Relaxed point defects in Ga2SiSe (I-42d)

Each is one defect in a periodic cell, named by the atoms that it adds and removes. Nearby atoms may have rearranged, and its site needn't be the most stable one. Unless it was free, the lattice is the bulk crystal's, which may come from another functional.

Ga in place of one Se atom (Ga25Se11Si12, charge -3), relaxed in r2SCAN:
48
Lattice="2.8394 -8.5181 -5.7406 2.8394 8.5181 -5.7406 8.5181 -2.8394 5.7406" pbc="T T T"
Si 5.732 -2.855 -8.59
Si 5.59 2.838 -8.584
Ga 4.24 -4.08 -7.18
Ga 6.993 -1.487 -7.068
Ga 4.322 1.433 -7.092
Se 5.645 -5.712 -5.752
Si 8.482 -2.866 -5.816
Ga 5.665 -0.009 -5.778
Se 11.325 -0.029 -5.758
Si 14.16 -2.86 -5.709
Si 8.512 2.8 -5.696
Se 5.671 5.661 -5.736
Ga 4.215 -1.349 -4.435
Ga 7.107 1.316 -4.424
Ga 4.057 -7.092 -4.265
Ga 7.244 -4.268 -4.33
Ga 9.702 -1.462 -4.332
Ga 4.059 4.21 -4.307
Ga 12.91 -4.279 -4.236
Se 5.678 -8.544 -2.917
Si 8.492 -5.711 -2.889
Se 5.656 -2.891 -2.879
Se 11.292 -2.838 -2.912
Si 2.83 -0.087 -2.916
Si 8.509 0.059 -2.934
Se 5.672 2.846 -2.864
Se 11.338 2.844 -2.878
Si 8.509 5.655 -2.893
Ga 9.943 -4.439 -1.48
Ga 7.112 -1.272 -1.525
Ga 4.234 1.239 -1.498
Ga 9.912 -10.117 -1.432
Ga 7.056 -6.964 -1.45
Ga 4.278 -4.476 -1.443
Ga 1.4 -1.255 -1.416
Ga 9.928 1.235 -1.436
Ga 7.079 4.383 -1.436
Si 5.679 -0.027 -0.065
Si 11.385 -0.01 -0.082
Si 11.335 -5.662 0.007
Se 8.533 -2.828 -0.037
Se 8.513 2.82 0.011
Ga 10.094 -7.096 1.4
Ga 6.957 -4.251 1.383
Ga 4.41 -1.413 1.412
Ga 10.147 -1.42 1.405
Ga 6.918 1.39 1.407
Se 8.496 -0.029 2.852

Ga in place of one Se atom (Ga25Se11Si12, charge +2, atomic moments summing to 0.5 μB), relaxed in r2SCAN:
48
Lattice="2.8394 -8.5181 -5.7406 2.8394 8.5181 -5.7406 8.5181 -2.8394 5.7406" pbc="T T T"
Si 5.625 -2.874 -8.721
Ga 7.13 -1.598 -7.422
Ga 4.216 1.541 -7.392
Ga 4.277 -4.11 -7.195
Si 2.917 -2.76 -5.766
Si 8.426 -2.757 -5.762
Ga 5.586 -0.038 -5.757
Se 5.692 -5.641 -5.744
Si 2.864 2.707 -5.748
Si 8.432 2.726 -5.739
Se 5.665 5.633 -5.747
Ga 4.128 -7.086 -4.387
Ga 12.892 -4.274 -4.409
Ga 9.794 -1.366 -4.389
Ga 4.118 4.19 -4.363
Ga 7.239 -4.224 -4.289
Ga 4.129 -1.46 -4.121
Ga 7.244 1.43 -4.123
Se 5.691 -8.502 -2.955
Se 11.298 -2.845 -2.985
Si 2.858 -5.674 -2.95
Si 8.52 -5.658 -2.867
Se 11.337 2.785 -2.876
Si 8.48 5.682 -2.882
Se 5.655 -2.905 -2.787
Si 8.505 -0.102 -2.844
Si 2.807 0.008 -2.813
Se 5.622 2.832 -2.835
Ga 9.958 -10.087 -1.498
Ga 7.091 -6.957 -1.451
Ga 7.046 4.435 -1.462
Ga 4.204 -4.473 -1.406
Ga 9.94 -4.381 -1.436
Ga 1.404 -1.361 -1.422
Ga 7.093 -1.346 -1.378
Ga 9.92 1.236 -1.45
Ga 4.228 1.271 -1.374
Se 8.548 -8.507 -0.045
Se 8.469 -2.909 0.048
Si 5.692 -0.003 -0.01
Se 8.471 2.83 -0.043
Ga 10.095 -7.058 1.387
Ga 10.041 -1.48 1.449
Ga 4.411 -1.434 1.39
Ga 6.932 1.421 1.444
Ga 6.875 -4.337 1.479
Se 8.532 0.01 2.846
Si 8.523 -2.833 5.687

Ga in place of one Si atom (Ga65Se32Si31, charge -1), relaxed in r2SCAN:
128
Lattice="11.3575 11.3575 0 -11.3575 11.3575 0 0 11.3575 11.4812" pbc="T T T"
Ga 0.002 0.01 0.001
Si 5.679 5.68 0.001
Se -2.839 8.512 0
Si -5.692 11.359 0.002
Si -0.002 11.359 -0.001
Si 5.688 11.359 0.002
Se -8.5 14.211 -0.001
Se 2.844 14.193 -0.001
Se 2.861 19.855 0.004
Ga -1.26 4.239 1.431
Ga -4.41 7.091 1.439
Ga 1.265 7.092 1.431
Ga -6.953 9.932 1.441
Ga -1.268 9.935 1.434
Ga 4.419 9.936 1.435
Ga -10.074 12.755 1.435
Ga -4.418 12.778 1.433
Ga 1.266 12.78 1.433
Ga 6.956 12.78 1.441
Ga -6.945 15.616 1.42
Ga -1.266 15.624 1.43
Ga 4.412 15.623 1.437
Ga -4.411 18.459 1.421
Ga 1.265 18.472 1.438
Ga -1.271 21.315 1.424
Si -5.675 8.517 2.868
Si 0.001 8.516 2.869
Se -2.843 11.35 2.868
Se 2.837 11.353 2.866
Si -11.332 14.198 2.871
Si -5.682 14.202 2.869
Si -0.002 14.202 2.868
Si 5.676 14.199 2.867
Se -8.519 17.03 2.867
Se -2.842 17.036 2.867
Se 2.835 17.03 2.872
Se 8.522 17.026 2.868
Si -5.67 19.876 2.872
Si -0.02 19.879 2.871
Se -2.857 22.714 2.891
Se 2.863 22.703 2.903
Ga -1.423 7.249 4.308
Ga -4.261 9.778 4.305
Ga 1.421 9.781 4.304
Ga -7.094 12.921 4.309
Ga -1.421 12.931 4.307
Ga 4.261 12.933 4.307
Ga -9.945 15.465 4.311
Ga -4.255 15.463 4.297
Ga 1.422 15.461 4.307
Ga 7.1 15.46 4.301
Ga -7.099 18.611 4.301
Ga -1.41 18.608 4.31
Ga 4.259 18.608 4.306
Ga 1.416 21.134 4.298
Ga -4.257 21.162 4.303
Ga -1.412 24.292 4.294
Si -2.84 8.523 5.742
Se 0.001 11.351 5.734
Se 5.682 11.355 5.736
Si -8.513 14.201 5.74
Si -2.84 14.206 5.742
Si 2.836 14.191 5.742
Si 8.523 14.196 5.734
Se -5.675 17.032 5.74
Se 0.007 17.029 5.745
Se 5.68 17.027 5.739
Si -8.517 19.875 5.743
Si -2.846 19.879 5.734
Si 2.835 19.876 5.739
Se 0.005 22.71 5.746
Se 5.679 22.705 5.735
Se 0 28.392 5.743
Ga -1.581 9.943 7.183
Ga -4.11 12.774 7.167
Ga 1.577 12.769 7.183
Ga -7.252 15.618 7.181
Ga -1.558 15.618 7.176
Ga 4.104 15.613 7.175
Ga -9.799 18.457 7.172
Ga -4.106 18.461 7.179
Ga 1.577 18.452 7.174
Ga 7.25 18.454 7.172
Ga -7.25 21.307 7.172
Ga -1.575 21.294 7.172
Ga 4.107 21.292 7.173
Ga -4.107 24.137 7.168
Ga 1.575 24.136 7.174
Ga -1.577 26.975 7.17
Se -0.008 8.495 8.58
Si -2.842 11.383 8.605
Se -5.679 14.196 8.611
Se 0.001 14.213 8.582
Se 5.674 14.186 8.606
Si -8.517 17.047 8.609
Si -2.842 17.034 8.609
Si 2.842 17.038 8.611
Si 8.516 17.033 8.608
Se -5.685 19.869 8.613
Se 0 19.869 8.61
Se 5.677 19.872 8.606
Si -8.523 22.694 8.613
Si -2.843 22.716 8.608
Si 2.844 22.717 8.611
Se -0.004 25.551 8.609
Ga -1.4 12.63 10.046
Ga 1.426 15.759 10.039
Ga -1.419 18.296 10.044
Ga 4.266 18.3 10.04
Ga 1.422 21.447 10.046
Ga -4.266 21.451 10.049
Ga 7.116 21.45 10.042
Ga -7.118 23.978 10.044
Ga -1.421 23.98 10.041
Ga 4.268 23.978 10.047
Ga -4.266 27.125 10.04
Ga 1.419 27.134 10.047
Ga -1.426 29.668 10.034
Ga -4.256 15.77 10.06
Ga -7.101 18.302 10.059
Ga -9.96 21.436 10.056
Se -2.852 14.207 11.48
Si -5.679 17.039 11.479
Si 0.001 17.028 11.476
Se 2.844 19.868 11.479
Se 8.505 19.854 11.474
Se -2.837 25.55 11.477
Si -0.004 28.408 11.477
